Relaxed structures from a DFT study of these cases:
- a 2-atom Al cluster on bare WC(0001), ending in W
- a single Al adatom on bare WC(0001), ending in W
- a 3-atom Al cluster on bare WC(0001), ending in W
- a 4-atom Al cluster on bare WC(0001), ending in W
- a 5-atom Al cluster on bare WC(0001), ending in W
- a 6-atom Al cluster on bare WC(0001), ending in W

They can include metastable forms and reference structures, such as a clean host or a free molecule. Learned potentials proposed many of the starting structures, and made any amorphous part.

A slab (AlC36W48, net moment 0.7 μB), relaxed in r2SCAN+rVV10 with the first 36 atoms held:
85
Lattice="10.0706 0 0 -5.0353 8.7213 0 0 0 27" pbc="T T F"
W 0 0 2
W 5.035 0 2
W 2.518 1.454 2
W 7.553 1.454 2
W 0 2.907 2
W 5.035 2.907 2
W -2.518 4.361 2
W 2.518 4.361 2
W 0 5.814 2
W 5.035 5.814 2
W -2.518 7.268 2
W 2.518 7.268 2
C 1.678 0 3.416
C 6.714 0 3.416
C -0.839 1.454 3.416
C 4.196 1.454 3.416
C 1.678 2.907 3.416
C 6.714 2.907 3.416
C -0.839 4.361 3.416
C 4.196 4.361 3.416
C -3.357 5.814 3.416
C 1.678 5.814 3.416
C -0.839 7.268 3.416
C 4.196 7.268 3.416
W 0 0 4.833
W 5.035 0 4.833
W 2.518 1.454 4.833
W 7.553 1.454 4.833
W 0 2.907 4.833
W 5.035 2.907 4.833
W -2.518 4.361 4.833
W 2.518 4.361 4.833
W 0 5.814 4.833
W 5.035 5.814 4.833
W -2.518 7.268 4.833
W 2.518 7.268 4.833
C 1.68 0.003 6.252
C -0.839 1.454 6.252
C 4.198 1.454 6.254
C 1.678 2.91 6.254
C 6.712 2.906 6.254
C -0.842 4.361 6.252
C 4.196 4.361 6.26
C -3.359 5.816 6.254
C 1.678 5.812 6.254
C -0.839 7.268 6.252
C 4.198 7.267 6.254
C 1.68 8.719 6.252
W 0.001 0.002 7.666
W 2.518 1.455 7.668
W 7.554 1.452 7.666
W -0.002 2.907 7.666
W 5.036 2.906 7.676
W 2.517 4.361 7.676
W 7.552 4.361 7.668
W -0.003 5.814 7.666
W 5.036 5.815 7.676
W -2.516 7.27 7.666
W 2.518 7.267 7.668
W 0.001 8.719 7.666
C 1.684 0.01 9.104
C 4.196 1.441 9.097
C -0.839 1.454 9.101
C 1.667 2.901 9.097
C 6.725 2.9 9.097
C -0.85 4.361 9.104
C 4.196 4.361 9.128
C -3.346 5.821 9.097
C 1.667 5.821 9.097
C -0.839 7.268 9.101
C 4.196 7.281 9.097
C 1.684 8.712 9.104
W 0.009 0.011 10.453
W 7.558 1.44 10.453
W 2.524 1.465 10.461
W -0.014 2.91 10.453
W 5.055 2.872 10.477
W 2.477 4.361 10.477
W 7.54 4.361 10.461
W -0.014 5.812 10.453
W 5.055 5.849 10.478
W -2.513 7.281 10.453
W 2.524 7.257 10.461
W 0.009 8.711 10.453
Al 4.196 4.36 12.558

A slab (AlC36W48), relaxed in r2SCAN+rVV10 with the first 36 atoms held:
85
Lattice="10.0706 0 0 -5.0353 8.7213 0 0 0 27" pbc="T T F"
W 0 0 2
W 5.035 0 2
W 2.518 1.454 2
W 7.553 1.454 2
W 0 2.907 2
W 5.035 2.907 2
W -2.518 4.361 2
W 2.518 4.361 2
W 0 5.814 2
W 5.035 5.814 2
W -2.518 7.268 2
W 2.518 7.268 2
C 1.678 0 3.416
C 6.714 0 3.416
C -0.839 1.454 3.416
C 4.196 1.454 3.416
C 1.678 2.907 3.416
C 6.714 2.907 3.416
C -0.839 4.361 3.416
C 4.196 4.361 3.416
C -3.357 5.814 3.416
C 1.678 5.814 3.416
C -0.839 7.268 3.416
C 4.196 7.268 3.416
W 0 0 4.833
W 5.035 0 4.833
W 2.518 1.454 4.833
W 7.553 1.454 4.833
W 0 2.907 4.833
W 5.035 2.907 4.833
W -2.518 4.361 4.833
W 2.518 4.361 4.833
W 0 5.814 4.833
W 5.035 5.814 4.833
W -2.518 7.268 4.833
W 2.518 7.268 4.833
C 1.678 0.002 6.256
C 6.712 0.001 6.254
C -0.838 1.454 6.256
C 4.195 1.454 6.255
C 1.678 2.906 6.256
C 6.712 2.906 6.254
C -0.839 4.359 6.255
C 4.196 4.362 6.254
C -3.356 5.814 6.254
C 1.68 5.815 6.254
C -0.839 7.266 6.254
C 4.197 7.269 6.255
W 0.001 0.002 7.671
W 5.034 -0.001 7.667
W 2.516 1.454 7.671
W 7.552 1.454 7.666
W 0.001 2.906 7.671
W 5.034 2.908 7.667
W -2.518 4.359 7.667
W 2.518 4.361 7.667
W 0.001 5.813 7.667
W 5.036 5.815 7.667
W -2.517 7.267 7.666
W 2.518 7.269 7.667
C 6.712 0.002 9.104
C 4.206 1.454 9.105
C 9.227 1.454 9.107
C 1.681 2.911 9.107
C 6.711 2.906 9.104
C -0.844 4.369 9.105
C 4.196 4.364 9.104
C -3.354 5.814 9.104
C 1.682 5.816 9.104
C -0.839 7.265 9.104
C 4.192 7.26 9.106
C -3.355 8.718 9.107
W 7.558 1.454 10.448
W 2.515 4.357 10.449
W -2.52 7.273 10.448
W 2.535 1.453 10.477
W -0.009 2.923 10.477
W 5.039 2.91 10.456
W 7.55 4.363 10.456
W 0 5.819 10.456
W 5.035 5.81 10.457
W 2.514 7.266 10.457
W 0.004 8.72 10.456
W 5.027 8.707 10.478
Al 0.839 1.451 12.639

A slab (AlC36W48), relaxed in RPBE with the first 36 atoms held:
85
Lattice="10.0706 0 0 -5.0353 8.7213 0 0 0 27" pbc="T T F"
W 0 0 2
W 5.035 0 2
W 2.518 1.454 2
W 7.553 1.454 2
W 0 2.907 2
W 5.035 2.907 2
W -2.518 4.361 2
W 2.518 4.361 2
W 0 5.814 2
W 5.035 5.814 2
W -2.518 7.268 2
W 2.518 7.268 2
C 1.678 0 3.416
C 6.714 0 3.416
C -0.839 1.454 3.416
C 4.196 1.454 3.416
C 1.678 2.907 3.416
C 6.714 2.907 3.416
C -0.839 4.361 3.416
C 4.196 4.361 3.416
C -3.357 5.814 3.416
C 1.678 5.814 3.416
C -0.839 7.268 3.416
C 4.196 7.268 3.416
W 0 0 4.833
W 5.035 0 4.833
W 2.518 1.454 4.833
W 7.553 1.454 4.833
W 0 2.907 4.833
W 5.035 2.907 4.833
W -2.518 4.361 4.833
W 2.518 4.361 4.833
W 0 5.814 4.833
W 5.035 5.814 4.833
W -2.518 7.268 4.833
W 2.518 7.268 4.833
C 1.678 0.002 6.274
C 6.713 0.001 6.272
C -0.838 1.454 6.274
C 4.195 1.454 6.274
C 1.678 2.906 6.274
C 6.713 2.907 6.273
C -0.839 4.359 6.274
C 4.196 4.362 6.273
C -3.356 5.814 6.273
C 1.679 5.815 6.273
C -0.839 7.267 6.272
C 4.197 7.269 6.274
W 0 0.001 7.706
W 5.034 0 7.702
W 2.517 1.454 7.706
W 7.552 1.454 7.702
W 0 2.906 7.706
W 5.034 2.907 7.702
W -2.517 4.36 7.702
W 2.518 4.361 7.702
W 0.001 5.814 7.702
W 5.036 5.815 7.702
W -2.518 7.268 7.702
W 2.518 7.269 7.702
C 6.711 0.001 9.157
C 4.204 1.454 9.159
C 9.228 1.454 9.16
C 1.68 2.91 9.16
C 6.711 2.906 9.157
C -0.843 4.368 9.159
C 4.197 4.363 9.157
C -3.355 5.813 9.157
C 1.68 5.816 9.157
C -0.839 7.265 9.157
C 4.192 7.261 9.159
C -3.355 8.718 9.16
W 5.039 0 10.524
W 2.529 1.454 10.546
W 7.556 1.454 10.516
W -0.006 2.918 10.546
W 5.039 2.908 10.524
W -2.52 4.363 10.524
W 2.516 4.358 10.516
W -0.001 5.817 10.524
W 5.034 5.811 10.524
W -2.519 7.271 10.516
W 2.515 7.265 10.524
W 5.029 8.711 10.546
Al 0.839 1.453 12.788

A slab (AlC36W48), relaxed in PBEsol with the first 36 atoms held:
85
Lattice="10.0706 0 0 -5.0353 8.7213 0 0 0 27" pbc="T T F"
W 0 0 2
W 5.035 0 2
W 2.518 1.454 2
W 7.553 1.454 2
W 0 2.907 2
W 5.035 2.907 2
W -2.518 4.361 2
W 2.518 4.361 2
W 0 5.814 2
W 5.035 5.814 2
W -2.518 7.268 2
W 2.518 7.268 2
C 1.678 0 3.416
C 6.714 0 3.416
C -0.839 1.454 3.416
C 4.196 1.454 3.416
C 1.678 2.907 3.416
C 6.714 2.907 3.416
C -0.839 4.361 3.416
C 4.196 4.361 3.416
C -3.357 5.814 3.416
C 1.678 5.814 3.416
C -0.839 7.268 3.416
C 4.196 7.268 3.416
W 0 0 4.833
W 5.035 0 4.833
W 2.518 1.454 4.833
W 7.553 1.454 4.833
W 0 2.907 4.833
W 5.035 2.907 4.833
W -2.518 4.361 4.833
W 2.518 4.361 4.833
W 0 5.814 4.833
W 5.035 5.814 4.833
W -2.518 7.268 4.833
W 2.518 7.268 4.833
C 1.677 0.002 6.25
C 6.713 0.001 6.248
C -0.837 1.454 6.25
C 4.195 1.454 6.25
C 1.678 2.906 6.25
C 6.713 2.907 6.248
C -0.839 4.36 6.25
C 4.196 4.362 6.248
C -3.356 5.814 6.248
C 1.68 5.815 6.248
C -0.839 7.267 6.248
C 4.197 7.269 6.25
W 0 0.001 7.663
W 5.034 0 7.659
W 2.517 1.454 7.663
W 7.552 1.454 7.659
W 0 2.906 7.663
W 5.034 2.908 7.659
W -2.517 4.36 7.659
W 2.518 4.361 7.659
W 0.001 5.814 7.659
W 5.036 5.815 7.659
W -2.518 7.268 7.659
W 2.518 7.269 7.659
C 6.712 0.001 9.092
C 4.206 1.454 9.093
C 9.228 1.454 9.095
C 1.68 2.91 9.095
C 6.712 2.906 9.092
C -0.844 4.369 9.093
C 4.196 4.363 9.092
C -3.355 5.813 9.092
C 1.681 5.816 9.092
C -0.839 7.265 9.092
C 4.191 7.26 9.093
C -3.355 8.718 9.095
W 7.558 1.454 10.43
W 5.039 2.909 10.437
W 2.515 4.356 10.43
W 7.55 4.363 10.437
W -0.001 5.818 10.437
W 5.035 5.811 10.437
W -2.52 7.272 10.43
W 2.514 7.266 10.437
W 0.004 8.72 10.437
W 2.534 1.454 10.458
W -0.008 2.921 10.458
W 5.027 8.707 10.458
Al 0.839 1.452 12.61

A slab (Al2C36W48), relaxed in r2SCAN+rVV10 with the first 36 atoms held:
86
Lattice="10.0706 0 0 -5.0353 8.7213 0 0 0 27" pbc="T T F"
W 0 0 2
W 5.035 0 2
W 2.518 1.454 2
W 7.553 1.454 2
W 0 2.907 2
W 5.035 2.907 2
W -2.518 4.361 2
W 2.518 4.361 2
W 0 5.814 2
W 5.035 5.814 2
W -2.518 7.268 2
W 2.518 7.268 2
C 1.678 0 3.416
C 6.714 0 3.416
C -0.839 1.454 3.416
C 4.196 1.454 3.416
C 1.678 2.907 3.416
C 6.714 2.907 3.416
C -0.839 4.361 3.416
C 4.196 4.361 3.416
C -3.357 5.814 3.416
C 1.678 5.814 3.416
C -0.839 7.268 3.416
C 4.196 7.268 3.416
W 0 0 4.833
W 5.035 0 4.833
W 2.518 1.454 4.833
W 7.553 1.454 4.833
W 0 2.907 4.833
W 5.035 2.907 4.833
W -2.518 4.361 4.833
W 2.518 4.361 4.833
W 0 5.814 4.833
W 5.035 5.814 4.833
W -2.518 7.268 4.833
W 2.518 7.268 4.833
C 4.195 4.362 6.25
C 1.68 0 6.256
C 6.715 0.002 6.253
C -0.839 1.455 6.257
C 4.195 1.453 6.251
C 1.676 2.908 6.254
C 6.715 2.908 6.253
C -0.837 4.359 6.254
C -3.355 5.815 6.252
C 1.678 5.814 6.252
C -0.84 7.267 6.253
C 4.195 7.268 6.252
W 2.52 1.454 7.673
W 7.553 1.456 7.675
W -0.002 2.904 7.68
W 5.036 2.91 7.662
W -2.514 4.364 7.669
W 2.514 4.361 7.668
W 0.001 5.812 7.67
W 5.035 5.812 7.666
W -2.516 7.269 7.675
W 2.514 7.266 7.67
W -5.035 8.72 7.671
W 0.002 8.719 7.668
C 1.688 0.004 9.111
C 9.225 1.45 9.127
C 4.215 1.454 9.087
C 1.666 2.912 9.107
C 6.703 2.927 9.087
C -0.835 4.354 9.113
C 4.195 4.363 9.098
C -3.352 5.811 9.105
C 1.677 5.812 9.106
C 4.174 7.245 9.084
C -0.838 7.268 9.105
C 1.674 8.711 9.108
W 5.04 2.92 10.449
W 5.026 0.001 10.46
W 2.564 1.484 10.473
W 7.503 1.483 10.479
W 0.007 2.912 10.491
W -2.519 4.361 10.463
W 2.516 4.366 10.454
W 0.001 5.817 10.454
W 5.032 5.804 10.454
W -2.512 7.255 10.477
W 2.508 7.265 10.47
W 5.033 8.65 10.457
Al 1.312 0.763 12.606
Al 8.788 0.84 12.624

A slab (Al2C36W48, net moment 1.3 μB), relaxed in r2SCAN+rVV10 with the first 36 atoms held:
86
Lattice="10.0706 0 0 -5.0353 8.7213 0 0 0 27" pbc="T T F"
W 0 0 2
W 5.035 0 2
W 2.518 1.454 2
W 7.553 1.454 2
W 0 2.907 2
W 5.035 2.907 2
W -2.518 4.361 2
W 2.518 4.361 2
W 0 5.814 2
W 5.035 5.814 2
W -2.518 7.268 2
W 2.518 7.268 2
C 1.678 0 3.416
C 6.714 0 3.416
C -0.839 1.454 3.416
C 4.196 1.454 3.416
C 1.678 2.907 3.416
C 6.714 2.907 3.416
C -0.839 4.361 3.416
C 4.196 4.361 3.416
C -3.357 5.814 3.416
C 1.678 5.814 3.416
C -0.839 7.268 3.416
C 4.196 7.268 3.416
W 0 0 4.833
W 5.035 0 4.833
W 2.518 1.454 4.833
W 7.553 1.454 4.833
W 0 2.907 4.833
W 5.035 2.907 4.833
W -2.518 4.361 4.833
W 2.518 4.361 4.833
W 0 5.814 4.833
W 5.035 5.814 4.833
W -2.518 7.268 4.833
W 2.518 7.268 4.833
C 1.679 0 6.257
C 6.715 0.001 6.254
C -0.84 1.454 6.258
C 4.195 1.453 6.251
C 1.677 2.907 6.255
C 6.715 2.907 6.253
C -0.837 4.359 6.254
C 4.196 4.362 6.251
C -3.355 5.815 6.253
C 1.678 5.814 6.254
C -0.84 7.267 6.253
C 4.195 7.269 6.253
W 2.519 1.454 7.671
W 7.554 1.455 7.673
W -0.002 2.904 7.678
W 5.035 2.909 7.66
W -2.515 4.364 7.666
W 2.516 4.361 7.666
W 0 5.813 7.667
W 5.036 5.813 7.664
W -2.517 7.269 7.672
W 2.515 7.266 7.669
W -5.035 8.72 7.67
W 0.002 8.719 7.665
C 1.686 0.004 9.113
C 4.215 1.456 9.085
C 9.222 1.454 9.128
C 1.669 2.915 9.108
C 6.703 2.929 9.087
C -0.834 4.356 9.112
C 4.197 4.366 9.098
C -3.353 5.811 9.105
C 1.677 5.813 9.105
C 4.178 7.249 9.087
C -0.838 7.267 9.104
C 1.672 8.711 9.109
W 5.035 2.917 10.445
W 5.024 0.005 10.456
W 2.563 1.48 10.472
W 7.497 1.482 10.477
W 0.009 2.918 10.486
W 2.521 4.368 10.455
W 7.553 4.358 10.457
W 0.004 5.819 10.452
W 5.036 5.805 10.451
W -2.506 7.252 10.474
W 2.505 7.269 10.47
W 5.034 8.658 10.463
Al 1.314 0.7 12.611
Al 8.748 0.715 12.621

A slab (Al2C36W48, net moment 1.4 μB), relaxed in r2SCAN+rVV10 with the first 36 atoms held:
86
Lattice="10.0706 0 0 -5.0353 8.7213 0 0 0 27" pbc="T T F"
W 0 0 2
W 5.035 0 2
W 2.518 1.454 2
W 7.553 1.454 2
W 0 2.907 2
W 5.035 2.907 2
W -2.518 4.361 2
W 2.518 4.361 2
W 0 5.814 2
W 5.035 5.814 2
W -2.518 7.268 2
W 2.518 7.268 2
C 1.678 0 3.416
C 6.714 0 3.416
C -0.839 1.454 3.416
C 4.196 1.454 3.416
C 1.678 2.907 3.416
C 6.714 2.907 3.416
C -0.839 4.361 3.416
C 4.196 4.361 3.416
C -3.357 5.814 3.416
C 1.678 5.814 3.416
C -0.839 7.268 3.416
C 4.196 7.268 3.416
W 0 0 4.833
W 5.035 0 4.833
W 2.518 1.454 4.833
W 7.553 1.454 4.833
W 0 2.907 4.833
W 5.035 2.907 4.833
W -2.518 4.361 4.833
W 2.518 4.361 4.833
W 0 5.814 4.833
W 5.035 5.814 4.833
W -2.518 7.268 4.833
W 2.518 7.268 4.833
C 1.68 0.001 6.252
C -0.839 1.454 6.254
C 4.196 1.453 6.254
C 1.677 2.906 6.256
C 6.712 2.907 6.252
C -0.839 4.36 6.255
C 4.198 4.362 6.256
C -3.357 5.814 6.254
C 1.678 5.815 6.254
C -0.839 7.267 6.254
C 4.197 7.267 6.255
C 1.679 8.72 6.254
W 0.001 -0.001 7.667
W 5.035 0 7.666
W 2.517 1.453 7.67
W 7.551 1.452 7.664
W -0.002 2.906 7.672
W 5.036 2.907 7.67
W -2.518 4.36 7.667
W 2.518 4.361 7.663
W 0 5.815 7.671
W 5.038 5.815 7.672
W -2.515 7.269 7.664
W 2.517 7.268 7.671
C 1.684 0.003 9.106
C 9.22 1.438 9.094
C 4.196 1.453 9.105
C 1.662 2.901 9.104
C 6.709 2.904 9.106
C -0.847 4.367 9.112
C 4.21 4.372 9.104
C -3.338 5.817 9.094
C 1.667 5.834 9.101
C -0.838 7.266 9.104
C 4.194 7.278 9.112
C 1.679 8.72 9.104
W 2.519 4.359 10.44
W 0.002 0.011 10.459
W 5.035 0 10.454
W 2.52 1.443 10.468
W 7.549 1.448 10.45
W -0.042 2.886 10.486
W 5.043 2.9 10.467
W 7.542 4.364 10.459
W -0.015 5.815 10.468
W 5.074 5.84 10.486
W -2.511 7.268 10.45
W 2.524 7.28 10.468
Al 1.313 3.693 12.628
Al 3.697 5.07 12.628

A slab (Al2C36W48), relaxed in RPBE with the first 36 atoms held:
86
Lattice="10.0706 0 0 -5.0353 8.7213 0 0 0 27" pbc="T T F"
W 0 0 2
W 5.035 0 2
W 2.518 1.454 2
W 7.553 1.454 2
W 0 2.907 2
W 5.035 2.907 2
W -2.518 4.361 2
W 2.518 4.361 2
W 0 5.814 2
W 5.035 5.814 2
W -2.518 7.268 2
W 2.518 7.268 2
C 1.678 0 3.416
C 6.714 0 3.416
C -0.839 1.454 3.416
C 4.196 1.454 3.416
C 1.678 2.907 3.416
C 6.714 2.907 3.416
C -0.839 4.361 3.416
C 4.196 4.361 3.416
C -3.357 5.814 3.416
C 1.678 5.814 3.416
C -0.839 7.268 3.416
C 4.196 7.268 3.416
W 0 0 4.833
W 5.035 0 4.833
W 2.518 1.454 4.833
W 7.553 1.454 4.833
W 0 2.907 4.833
W 5.035 2.907 4.833
W -2.518 4.361 4.833
W 2.518 4.361 4.833
W 0 5.814 4.833
W 5.035 5.814 4.833
W -2.518 7.268 4.833
W 2.518 7.268 4.833
C 1.679 -0.001 6.274
C 6.715 0.002 6.271
C -0.84 1.455 6.275
C 4.194 1.453 6.269
C 1.677 2.907 6.272
C 6.714 2.907 6.271
C -0.837 4.359 6.272
C 4.196 4.362 6.268
C -3.355 5.814 6.271
C 1.678 5.814 6.27
C -0.84 7.267 6.271
C 4.195 7.268 6.27
W 0 -0.001 7.705
W 2.52 1.454 7.706
W 7.552 1.455 7.708
W -0.003 2.905 7.712
W 5.035 2.909 7.696
W -2.515 4.362 7.702
W 2.516 4.361 7.701
W 0.001 5.813 7.702
W 5.036 5.812 7.699
W -2.516 7.269 7.708
W 2.515 7.266 7.703
W 0.001 8.719 7.701
C 4.214 1.456 9.141
C 6.704 2.924 9.141
C 4.178 7.247 9.135
C 1.687 0.006 9.161
C 9.227 1.45 9.174
C 1.669 2.913 9.156
C -0.834 4.357 9.163
C 4.197 4.364 9.15
C -3.351 5.811 9.156
C 1.677 5.812 9.155
C -0.836 7.27 9.156
C 1.674 8.715 9.159
W 5.027 0.003 10.526
W 2.556 1.48 10.544
W 5.039 2.919 10.515
W -2.515 4.358 10.528
W 2.517 4.365 10.52
W 0.002 5.819 10.518
W 5.034 5.809 10.52
W -2.514 7.256 10.542
W 2.509 7.268 10.533
W 5.032 8.659 10.525
W 7.512 1.478 10.552
W 0.009 2.91 10.551
Al 1.344 0.696 12.735
Al 8.78 0.826 12.757

A slab (Al2C36W48), relaxed in PBEsol with the first 36 atoms held:
86
Lattice="10.0706 0 0 -5.0353 8.7213 0 0 0 27" pbc="T T F"
W 0 0 2
W 5.035 0 2
W 2.518 1.454 2
W 7.553 1.454 2
W 0 2.907 2
W 5.035 2.907 2
W -2.518 4.361 2
W 2.518 4.361 2
W 0 5.814 2
W 5.035 5.814 2
W -2.518 7.268 2
W 2.518 7.268 2
C 1.678 0 3.416
C 6.714 0 3.416
C -0.839 1.454 3.416
C 4.196 1.454 3.416
C 1.678 2.907 3.416
C 6.714 2.907 3.416
C -0.839 4.361 3.416
C 4.196 4.361 3.416
C -3.357 5.814 3.416
C 1.678 5.814 3.416
C -0.839 7.268 3.416
C 4.196 7.268 3.416
W 0 0 4.833
W 5.035 0 4.833
W 2.518 1.454 4.833
W 7.553 1.454 4.833
W 0 2.907 4.833
W 5.035 2.907 4.833
W -2.518 4.361 4.833
W 2.518 4.361 4.833
W 0 5.814 4.833
W 5.035 5.814 4.833
W -2.518 7.268 4.833
W 2.518 7.268 4.833
C 6.715 0.002 6.247
C 4.195 1.453 6.245
C 1.677 2.907 6.248
C 6.714 2.907 6.247
C -0.837 4.359 6.248
C 4.196 4.362 6.244
C -3.355 5.815 6.247
C 1.677 5.814 6.246
C -0.84 7.267 6.247
C 4.195 7.268 6.245
C -3.356 8.72 6.249
C -0.84 1.455 6.25
W 2.521 1.454 7.662
W 7.553 1.455 7.664
W -0.003 2.904 7.67
W 5.035 2.91 7.652
W -2.515 4.363 7.659
W 2.514 4.36 7.658
W 0 5.813 7.66
W 5.035 5.811 7.656
W -2.516 7.269 7.666
W 2.514 7.266 7.661
W -5.035 8.72 7.66
W 0.002 8.719 7.658
C 1.688 0.009 9.096
C 9.228 1.448 9.11
C 4.216 1.456 9.075
C 1.667 2.912 9.09
C 6.705 2.926 9.074
C -0.833 4.356 9.1
C 4.195 4.363 9.085
C -3.351 5.812 9.091
C 1.676 5.811 9.091
C 4.174 7.245 9.068
C -0.836 7.27 9.092
C 1.676 8.715 9.095
W 5.027 0.003 10.439
W 5.04 2.92 10.428
W -2.515 4.359 10.442
W 2.516 4.363 10.433
W 0.001 5.819 10.434
W 5.033 5.808 10.433
W 2.509 7.267 10.447
W 5.031 8.649 10.433
W 2.56 1.485 10.452
W 7.508 1.482 10.46
W 0.008 2.906 10.468
W -2.515 7.258 10.458
Al 1.337 0.7 12.58
Al 8.792 0.84 12.601

A slab (Al3C36W48, net moment 0.8 μB), relaxed in r2SCAN+rVV10 with the first 36 atoms held:
87
Lattice="10.0706 0 0 -5.0353 8.7213 0 0 0 27" pbc="T T F"
W 0 0 2
W 5.035 0 2
W 2.518 1.454 2
W 7.553 1.454 2
W 0 2.907 2
W 5.035 2.907 2
W -2.518 4.361 2
W 2.518 4.361 2
W 0 5.814 2
W 5.035 5.814 2
W -2.518 7.268 2
W 2.518 7.268 2
C 1.678 0 3.416
C 6.714 0 3.416
C -0.839 1.454 3.416
C 4.196 1.454 3.416
C 1.678 2.907 3.416
C 6.714 2.907 3.416
C -0.839 4.361 3.416
C 4.196 4.361 3.416
C -3.357 5.814 3.416
C 1.678 5.814 3.416
C -0.839 7.268 3.416
C 4.196 7.268 3.416
W 0 0 4.833
W 5.035 0 4.833
W 2.518 1.454 4.833
W 7.553 1.454 4.833
W 0 2.907 4.833
W 5.035 2.907 4.833
W -2.518 4.361 4.833
W 2.518 4.361 4.833
W 0 5.814 4.833
W 5.035 5.814 4.833
W -2.518 7.268 4.833
W 2.518 7.268 4.833
C 1.681 0.002 6.258
C 6.711 0.002 6.257
C -0.839 1.454 6.253
C 4.196 1.454 6.266
C 1.681 2.906 6.257
C 6.711 2.906 6.258
C -0.839 4.361 6.253
C 4.196 4.357 6.258
C -3.357 5.814 6.253
C 1.679 5.814 6.253
C -0.839 7.271 6.257
C 4.196 7.268 6.253
W 0.001 0 7.662
W 5.033 0.004 7.678
W 2.522 1.454 7.678
W 7.556 1.453 7.668
W 0.001 2.907 7.662
W 5.033 2.904 7.678
W 2.516 4.363 7.668
W 7.552 4.36 7.662
W -0.001 5.815 7.662
W 5.035 5.813 7.662
W -2.519 7.266 7.668
W 2.517 7.269 7.662
C 6.728 0.002 9.107
C -0.832 1.453 9.092
C 1.673 2.92 9.107
C 6.727 2.905 9.107
C -0.839 4.361 9.097
C 4.187 4.371 9.107
C 1.674 5.821 9.092
C 6.71 5.807 9.092
C -0.848 7.256 9.107
C 4.196 7.268 9.097
C -3.362 8.708 9.107
C 4.196 1.453 9.165
W -0.022 2.908 10.449
W -2.505 4.379 10.448
W 0.009 5.795 10.449
W 5.045 5.834 10.448
W 2.529 7.25 10.449
W 5.014 8.72 10.449
W 2.429 1.454 10.498
W 7.574 1.454 10.461
W 5.079 2.983 10.498
W 2.508 4.379 10.461
W -2.528 7.249 10.461
W 0.044 8.645 10.498
Al 3.436 0.139 12.57
Al 5.71 1.453 12.571
Al 3.436 2.767 12.571

A slab (Al3C36W48, net moment 1 μB), relaxed in r2SCAN+rVV10 with the first 36 atoms held:
87
Lattice="10.0706 0 0 -5.0353 8.7213 0 0 0 27" pbc="T T F"
W 0 0 2
W 5.035 0 2
W 2.518 1.454 2
W 7.553 1.454 2
W 0 2.907 2
W 5.035 2.907 2
W -2.518 4.361 2
W 2.518 4.361 2
W 0 5.814 2
W 5.035 5.814 2
W -2.518 7.268 2
W 2.518 7.268 2
C 1.678 0 3.416
C 6.714 0 3.416
C -0.839 1.454 3.416
C 4.196 1.454 3.416
C 1.678 2.907 3.416
C 6.714 2.907 3.416
C -0.839 4.361 3.416
C 4.196 4.361 3.416
C -3.357 5.814 3.416
C 1.678 5.814 3.416
C -0.839 7.268 3.416
C 4.196 7.268 3.416
W 0 0 4.833
W 5.035 0 4.833
W 2.518 1.454 4.833
W 7.553 1.454 4.833
W 0 2.907 4.833
W 5.035 2.907 4.833
W -2.518 4.361 4.833
W 2.518 4.361 4.833
W 0 5.814 4.833
W 5.035 5.814 4.833
W -2.518 7.268 4.833
W 2.518 7.268 4.833
C 1.679 0.001 6.259
C -0.837 1.45 6.253
C 4.194 1.454 6.252
C 1.679 2.905 6.252
C 6.715 2.909 6.252
C -0.841 4.361 6.252
C 4.198 4.364 6.253
C -3.357 5.814 6.259
C 1.679 5.816 6.252
C -0.843 7.268 6.253
C 4.195 7.268 6.259
C 1.68 8.72 6.252
W 0 0.001 7.676
W 5.037 0.001 7.663
W 2.517 1.453 7.674
W 7.552 1.454 7.662
W 0 2.909 7.663
W 5.036 2.905 7.662
W -2.519 4.362 7.674
W 2.515 4.36 7.662
W 0.001 5.814 7.662
W 5.034 5.812 7.677
W -2.517 7.268 7.676
W 2.519 7.268 7.674
C 1.682 0.007 9.125
C 6.707 0.006 9.098
C -0.847 1.471 9.085
C 4.207 1.455 9.096
C 1.674 2.918 9.096
C 6.713 2.897 9.097
C 4.185 4.341 9.085
C -0.831 4.358 9.098
C 1.67 5.809 9.097
C 6.712 5.811 9.123
C -0.82 7.27 9.085
C 4.195 7.265 9.123
W 5.043 0.011 10.448
W 7.547 1.452 10.448
W 0.006 2.92 10.448
W 5.044 2.898 10.448
W 2.506 4.364 10.448
W 0.002 5.809 10.448
W -0.025 0.045 10.484
W 2.543 1.498 10.488
W 7.57 4.327 10.475
W 5.004 5.761 10.495
W -2.467 7.269 10.484
W 2.481 7.266 10.475
Al -3.415 6.02 12.61
Al 4.415 7.319 12.612
Al -3.361 8.708 12.6
